Relaxed structures: R-3m Ba3V2O8(01-12) on I-42d CuInS2(110)

2 cells of Ba3V2O8(01-12) on 2 of CuInS2(110), with [01-1-1] along [1-10]; the film is strained by −0.8% and −3.5% in the plane and +1.8% along its normal. The learned potential PET-MAD placed the film on the substrate, for up to three pairs of terminations. DFT then relaxed up to 6 Å on each side of the interface, with the rest of the substrate held and the rest of the film rigid, and the same atoms of each slab alone.

The interface (24 Ba, 24 Cu, 24 In, 64 O, 48 S and 16 V atoms), relaxed in r2SCAN+rVV10:
200
Lattice="4.4591 6.3681 0 -9.0945 6.3681 0 0 0 56" pbc="T T F"
S 1.046 3.769 7.247
S -1.272 10.137 7.247
S -1.075 0.843 7.371
S -3.393 7.211 7.371
Cu -0.854 2.984 8.047
In -5.427 5.997 7.979
In 1.35 5.997 7.979
Cu -3.172 9.352 8.047
Cu -4.719 3.312 9.229
Cu 2.058 3.312 9.229
S -2.435 3.916 9.316
S -4.753 10.284 9.316
In -9.027 6.399 9.396
In -2.251 6.399 9.396
S -6.765 7.344 9.536
S 0.012 7.344 9.536
S -5.639 4.064 11.221
S 1.138 4.064 11.221
In -1.183 3.179 11.33
Cu -5.688 6.367 11.33
Cu 1.089 6.367 11.33
In -3.501 9.547 11.33
S -3.504 7.072 11.456
S 3.273 7.072 11.456
S -6.908 7.072 13.167
S -0.131 7.072 13.167
Cu 0 0 13.28
In -4.547 3.184 13.28
In 2.229 3.184 13.28
Cu -2.318 6.368 13.28
S -2.231 4.072 13.393
S -4.549 10.441 13.393
S -1.072 0.888 15.111
S -3.39 7.256 15.111
Cu -1.159 3.184 15.224
In -5.706 6.368 15.224
In 1.071 6.368 15.224
Cu -3.477 9.552 15.224
S 1.028 3.888 15.336
S -1.29 10.256 15.336
S -2.36 3.888 17.054
S -4.678 10.256 17.054
In 0 0 17.167
Cu -4.547 3.184 17.167
Cu 2.23 3.184 17.167
In -2.318 6.368 17.167
S -6.778 7.256 17.28
S -0.001 7.257 17.28
S -5.619 4.072 18.998
S 1.157 4.073 18.998
In -1.159 3.184 19.111
Cu -5.706 6.368 19.111
Cu 1.071 6.368 19.111
In -3.477 9.552 19.111
S -3.519 7.072 19.223
S 3.257 7.072 19.223
S -6.908 7.072 20.941
S -0.131 7.072 20.941
Cu 0 0 21.054
In -4.547 3.184 21.054
In 2.23 3.184 21.054
Cu -2.318 6.368 21.054
S -2.231 4.072 21.167
S -4.549 10.441 21.167
S -1.072 0.888 22.885
S -3.39 7.256 22.885
Cu -1.159 3.184 22.998
In -5.706 6.368 22.998
In 1.071 6.368 22.998
Cu -3.477 9.552 22.998
S 1.028 3.888 23.11
S -1.29 10.256 23.11
S -2.351 3.864 24.825
S -4.737 10.275 24.765
Cu -4.542 3.196 24.942
In -2.31 6.336 24.923
In 0 0.019 24.956
Cu 2.181 3.175 24.981
S -6.773 7.253 25.062
S -0.009 7.265 25.056
S -5.677 4.127 26.738
In -3.497 9.491 26.736
S 1.185 4.079 26.843
In -1.128 3.21 26.894
Cu 1.019 6.364 26.893
Cu -5.781 6.438 26.987
S -3.54 7.036 26.978
S 3.209 7.094 26.99
Cu -1.968 6.285 28.365
Cu -8.905 6.28 28.492
In -0.149 9.262 28.552
S -2.377 4.1 28.844
S -6.878 7.222 28.814
S -4.451 10.372 28.797
S 0.08 6.865 28.911
In 2.284 3.271 28.954
O -0.914 9.528 30.51
O 3.787 6.232 30.634
O 2.029 4.024 30.929
Ba -2.325 1.897 31.027
Ba -7.046 5.195 31.039
O -2.354 7.181 31.401
V 3.1 5.16 31.742
V -1.379 8.45 31.837
O -4.734 10.815 32.648
O -0.452 2.461 32.705
O -2.718 3.921 32.707
Ba -0.381 5.165 32.705
O -5.056 5.538 32.733
O -7.219 7.169 32.728
O -0.03 7.827 32.695
O 2.176 6.095 32.825
Ba -4.7 8.138 32.839
O -2.297 9.381 32.934
V 0.82 1.792 33.616
V -3.756 4.908 33.618
O 1.713 3.039 34.336
O -2.867 6.209 34.278
Ba -2.48 1.918 34.66
Ba -7.044 5.112 34.669
O 0.111 0.792 34.833
O -4.42 3.945 34.879
O 0.368 6.055 35.202
O -4.15 9.246 35.229
Ba 3.002 4.942 35.415
Ba -1.536 8.119 35.451
O -5.694 6.97 35.833
O -1.172 3.786 35.871
V -0.271 5.083 36.483
V -4.819 8.268 36.483
O 2.758 7.071 37.181
O 0.518 8.611 37.197
O -1.79 10.255 37.181
O -4.029 11.795 37.197
Ba 0.79 1.771 37.337
Ba -3.757 4.955 37.337
O 0.977 4.484 37.473
O -1.264 6.016 37.497
O -3.57 7.668 37.473
O -5.812 9.2 37.497
V 1.766 8.011 38.19
V -2.782 11.195 38.19
O -1.775 2.906 38.869
O -6.322 6.09 38.869
Ba 3.038 4.978 39.225
Ba -1.509 8.162 39.225
O 1.068 7.043 39.433
O -3.479 10.227 39.433
O 1.496 2.746 39.83
O -3.051 5.929 39.83
Ba -0.472 4.808 40.039
Ba -5.019 7.992 40.039
O -0.112 0.508 40.395
O -4.659 3.692 40.395
V 0.801 1.776 41.074
V -3.747 4.96 41.074
O 1.591 5.303 41.788
O -0.718 6.947 41.772
O -2.957 8.488 41.788
O -5.265 10.131 41.772
Ba 1.774 8.015 41.928
Ba -2.773 11.199 41.928
O -0.192 2.708 42.088
O -2.498 4.36 42.064
O -4.74 5.892 42.088
O -7.045 7.544 42.064
V 2.838 4.703 42.781
V -1.71 7.887 42.781
O 3.727 5.985 43.438
O -0.821 9.169 43.438
Ba -0.448 4.847 43.856
Ba -4.996 8.031 43.856
O 2.176 3.716 44.029
O -2.371 6.9 44.029
O -2.043 2.626 44.441
O -6.59 5.81 44.441
Ba 0.598 1.495 44.61
Ba -3.949 4.679 44.61
O 0.933 6.71 45.023
O -3.614 9.894 45.023
V 1.77 8.026 45.711
V -2.777 11.21 45.711
O 0.304 3.52 46.355
Ba 2.741 4.778 46.407
O -4.244 6.704 46.355
Ba -1.806 7.962 46.407
O -1.379 1.061 46.608
O -3.755 2.644 46.608
O -5.926 4.245 46.608
O -8.302 5.828 46.608
O -1.859 5.31 46.673
O -6.406 8.495 46.673
V -0.514 4.549 47.481
V -5.061 7.733 47.481
O 0.663 5.634 47.97
O -3.884 8.818 47.97
Ba 0.653 1.484 48.232
Ba -3.894 4.668 48.232
O -1.118 3.593 48.752
O -5.665 6.777 48.752

The strained slab of R-3m Ba3V2O8(01-12) alone (24 Ba, 64 O and 16 V atoms), relaxed in r2SCAN+rVV10:
104
Lattice="4.4591 6.3681 0 -9.0945 6.3681 0 0 0 32" pbc="T T F"
O 3.653 6.203 6.883
O -0.89 9.375 6.885
Ba -2.537 1.939 7.389
Ba -7.086 5.116 7.388
O 1.92 4.13 7.66
O -2.601 7.289 7.68
V 3.078 5.233 8.154
V -1.461 8.413 8.165
O -4.655 10.854 8.949
O -0.528 2.366 9.029
O -2.697 3.96 9.027
O -5.076 5.546 9.03
O -7.246 7.141 9.021
O -0.097 7.685 8.973
Ba -0.195 5.021 9.235
Ba -4.74 8.197 9.241
O 2.258 6.249 9.289
O -2.295 9.432 9.287
V 0.783 1.757 9.923
V -3.766 4.94 9.928
O 1.625 3.066 10.62
O -2.931 6.25 10.631
Ba -2.498 1.932 11.018
Ba -7.047 5.116 11.019
O 0.134 0.784 11.19
O -4.417 3.966 11.192
O 0.384 6.083 11.61
O -4.164 9.269 11.611
Ba 3.001 4.949 11.775
Ba -1.545 8.132 11.778
O -1.164 3.808 12.191
O -5.712 6.993 12.19
V -0.28 5.089 12.853
V -4.827 8.273 12.853
O 2.749 7.077 13.552
O 0.51 8.617 13.567
O -1.798 10.261 13.552
O -4.037 11.801 13.567
Ba 0.782 1.777 13.708
Ba -3.765 4.961 13.708
O 0.969 4.49 13.844
O -3.578 7.674 13.844
O -1.273 6.022 13.868
O -5.82 9.206 13.868
V 1.757 8.017 14.561
V -2.79 11.2 14.561
O -1.783 2.912 15.24
O -6.331 6.096 15.24
Ba 3.03 4.984 15.596
Ba -1.518 8.168 15.596
O 1.06 7.049 15.803
O -3.487 10.233 15.803
O 1.488 2.751 16.201
O -3.059 5.935 16.201
Ba -0.48 4.814 16.41
Ba -5.027 7.998 16.41
O -0.12 0.514 16.765
O -4.667 3.698 16.765
V 0.792 1.781 17.445
V -3.755 4.965 17.445
O -0.726 6.953 18.143
O -5.273 10.137 18.143
O 1.582 5.309 18.159
O -2.965 8.493 18.159
Ba 1.766 8.021 18.299
Ba -2.781 11.205 18.299
O -2.506 4.366 18.435
O -7.053 7.55 18.435
O -0.201 2.714 18.459
O -4.748 5.898 18.459
V 2.83 4.709 19.152
V -1.718 7.893 19.152
O 3.718 5.991 19.809
O -0.829 9.175 19.809
Ba -0.457 4.853 20.226
Ba -5.004 8.037 20.226
O 2.168 3.721 20.4
O -2.379 6.906 20.4
O -2.051 2.632 20.811
O -6.599 5.816 20.811
Ba 0.59 1.501 20.981
Ba -3.958 4.685 20.981
O 0.925 6.715 21.394
O -3.622 9.899 21.394
V 1.762 8.032 22.082
V -2.786 11.216 22.082
O 0.295 3.526 22.726
O -4.252 6.71 22.726
Ba 2.733 4.784 22.778
Ba -1.814 7.968 22.778
O -1.387 1.067 22.979
O -3.763 2.65 22.979
O -5.934 4.251 22.979
O -1.867 5.316 23.044
O -8.31 5.834 22.979
O -6.414 8.5 23.044
V -0.522 4.555 23.852
V -5.07 7.739 23.852
O 0.655 5.64 24.341
O -3.893 8.824 24.341
Ba 0.645 1.49 24.603
Ba -3.902 4.674 24.603
O -1.126 3.599 25.122
O -5.674 6.783 25.122
